Relaxed surfaces of Mg5Ta3N8 (R-3m)

Miller indices refer to the conventional cell with roughly a = 6.2 Å, c = 15.3 Å. A slab's termination, or an adsorbate's site, needn't be the most stable one. Unless it was free, the lattice is the bulk crystal's, which may come from another functional.

A (01-12) slab (10 Mg, 16 N and 6 Ta atoms), relaxed in RPBE with the first 16 atoms held:
32
Lattice="6.2285 0 0 0 6.2661 0 0 0 21.6346" pbc="T T F"
N 0 0.189 6.128
N 3.114 3.054 6.139
N 3.114 0.164 6.19
N 0 3.083 6.214
Mg 1.572 4.767 6.268
Mg 4.657 4.767 6.268
Ta 1.571 1.615 6.373
Ta 4.657 1.615 6.373
Mg 0 0.037 8.444
Mg 3.114 0.037 8.444
N 1.504 1.656 8.37
N 4.724 1.656 8.37
Ta 0 3.17 8.444
Mg 3.114 3.17 8.444
N 1.504 4.685 8.517
N 4.724 4.685 8.517
N 0 3.154 10.612
N 3.114 3.215 10.632
N 0 6.158 10.631
Mg 1.541 1.566 10.688
Mg 4.687 1.566 10.688
Ta 1.545 4.666 10.733
Ta 4.683 4.666 10.733
N 3.114 6.243 10.733
Ta 3.114 0.168 12.776
N 1.608 4.715 12.77
N 4.62 4.715 12.77
Mg 0 3.019 12.915
Mg 3.114 3.129 12.895
Mg 0 6.246 12.886
N 1.624 1.465 12.957
N 4.605 1.465 12.957

A (01-12) slab with O added as an adsorbate (10 Mg, 16 N, 1 O and 6 Ta atoms), relaxed in RPBE with the first 16 atoms held:
33
Lattice="6.2285 0 0 0 6.2661 0 0 0 21.6346" pbc="T T F"
N 1.63 1.491 6.219
N 4.599 1.491 6.219
Mg 0 0.006 6.272
Mg 0 3.065 6.272
Mg 3.114 3.165 6.271
Ta 3.114 0.177 6.381
N 1.617 4.761 6.406
N 4.611 4.761 6.406
N 3.114 6.235 8.447
Mg 1.557 1.585 8.482
Mg 4.671 1.585 8.482
N 0 3.202 8.517
N 3.114 3.256 8.481
Ta 1.557 4.718 8.482
Ta 4.671 4.718 8.482
N 0 6.181 8.483
N 1.469 1.681 10.639
N 1.506 4.685 10.649
N 4.693 4.706 10.595
Mg 6.221 0.026 10.748
Mg 3.039 0.053 10.74
Mg 3.135 3.186 10.73
N 4.692 1.649 10.811
Ta 0.161 3.118 10.794
Ta 4.544 1.558 12.782
N 0.016 3.116 12.847
Mg 4.676 4.745 12.92
N 3.103 0.16 12.952
N 6.183 0.183 13.03
N 3.176 3.054 13.023
Mg 1.607 4.77 12.992
Ta 1.48 1.594 13.428
O 1.467 1.672 15.172

A (01-12) slab with O added as an adsorbate (10 Mg, 16 N, 1 O and 6 Ta atoms), relaxed in RPBE with the first 16 atoms held:
33
Lattice="6.2285 0 0 0 6.2661 0 0 0 21.6346" pbc="T T F"
N 0 0.189 6.128
N 3.114 3.054 6.139
N 3.114 0.164 6.19
N 0 3.083 6.214
Mg 1.572 4.767 6.268
Mg 4.657 4.767 6.268
Ta 1.571 1.615 6.373
Ta 4.657 1.615 6.373
Mg 0 0.037 8.444
Mg 3.114 0.037 8.444
N 1.504 1.656 8.37
N 4.724 1.656 8.37
Ta 0 3.17 8.444
Mg 3.114 3.17 8.444
N 1.504 4.685 8.517
N 4.724 4.685 8.517
N 6.209 3.154 10.509
N 3.122 6.151 10.601
N 3.092 3.238 10.656
N 6.221 6.152 10.664
Mg 1.564 1.544 10.881
Mg 4.624 1.569 10.881
Ta 1.668 4.714 10.851
Ta 4.721 4.766 10.854
N 1.588 4.696 12.796
N 4.683 4.679 12.792
Mg 0.009 0.016 13.048
N 1.607 1.503 13.017
N 4.627 1.501 13.014
Mg 3.126 3.119 13.04
Mg 0.006 2.991 13.113
Ta 3.114 0.168 13.399
O 3.122 6.208 15.141

A (01-12) slab (10 Mg, 16 N and 6 Ta atoms), relaxed in RPBE with the first 16 atoms held:
32
Lattice="6.2285 0 0 0 6.2661 0 0 0 21.6346" pbc="T T F"
N 1.63 1.491 6.219
N 4.599 1.491 6.219
Mg 0 0.006 6.272
Mg 0 3.065 6.272
Mg 3.114 3.165 6.271
Ta 3.114 0.177 6.381
N 1.617 4.761 6.406
N 4.611 4.761 6.406
N 3.114 6.235 8.447
Mg 1.557 1.585 8.482
Mg 4.671 1.585 8.482
N 0 3.202 8.517
N 3.114 3.256 8.481
Ta 1.557 4.718 8.482
Ta 4.671 4.718 8.482
N 0 6.181 8.483
Mg 0.001 0.05 10.681
Mg 3.115 3.203 10.684
Ta 0.001 3.31 10.72
N 1.509 4.715 10.706
N 4.72 4.714 10.706
Mg 3.114 6.259 10.711
N 1.525 1.638 10.806
N 4.705 1.637 10.806
Ta 1.576 1.619 12.77
Ta 4.659 1.621 12.769
N 0 3.109 12.922
Mg 1.577 4.786 12.94
Mg 4.65 4.785 12.94
N 3.114 0.176 12.989
N 3.115 3.064 13.034
N 0 0.213 13.056

A (01-12) slab with CO added as an adsorbate (1 C, 10 Mg, 16 N, 1 O and 6 Ta atoms), relaxed in RPBE with the first 16 atoms held:
34
Lattice="6.2285 0 0 0 6.2661 0 0 0 21.6346" pbc="T T F"
N 0 0.189 6.128
N 3.114 3.054 6.139
N 3.114 0.164 6.19
N 0 3.083 6.214
Mg 1.572 4.767 6.268
Mg 4.657 4.767 6.268
Ta 1.571 1.615 6.373
Ta 4.657 1.615 6.373
Mg 0 0.037 8.444
Mg 3.114 0.037 8.444
N 1.504 1.656 8.37
N 4.724 1.656 8.37
Ta 0 3.17 8.444
Mg 3.114 3.17 8.444
N 1.504 4.685 8.517
N 4.724 4.685 8.517
N 6.197 3.145 10.613
N 3.071 3.213 10.65
Ta 1.549 4.613 10.602
Mg 1.513 1.531 10.707
Mg 4.652 1.578 10.728
N 3.111 6.212 10.739
N 6.222 6.152 10.666
Ta 4.694 4.738 10.791
N 4.661 4.658 12.746
Ta 2.862 0.004 12.859
N 1.611 1.467 12.921
Mg 3.093 3.127 12.901
N 1.606 4.699 12.895
N 4.656 1.601 12.992
Mg 0.066 3.082 12.953
Mg 0.012 6.173 13.082
C 4.433 0.849 14.133
O 5.316 0.625 15.01

A (01-12) slab with CO added as an adsorbate (1 C, 10 Mg, 16 N, 1 O and 6 Ta atoms), relaxed in RPBE with the first 16 atoms held:
34
Lattice="6.2285 0 0 0 6.2661 0 0 0 21.6346" pbc="T T F"
N 0 0.189 6.128
N 3.114 3.054 6.139
N 3.114 0.164 6.19
N 0 3.083 6.214
Mg 1.572 4.767 6.268
Mg 4.657 4.767 6.268
Ta 1.571 1.615 6.373
Ta 4.657 1.615 6.373
Mg 0 0.037 8.444
Mg 3.114 0.037 8.444
N 1.504 1.656 8.37
N 4.724 1.656 8.37
Ta 0 3.17 8.444
Mg 3.114 3.17 8.444
N 1.504 4.685 8.517
N 4.724 4.685 8.517
N 0 3.151 10.586
N 3.114 3.226 10.634
N 6.228 6.171 10.642
Mg 1.552 1.563 10.689
Mg 4.675 1.563 10.689
Ta 1.563 4.696 10.746
Ta 4.665 4.696 10.746
N 3.114 6.222 10.71
N 1.571 4.682 12.765
N 4.656 4.681 12.765
Ta 3.114 0.179 12.896
Mg 0 3.034 12.898
Mg 3.114 3.137 12.884
Mg 0 6.243 12.881
N 1.619 1.477 12.951
N 4.609 1.476 12.953
C 3.113 5.964 15.078
O 3.112 5.579 16.169
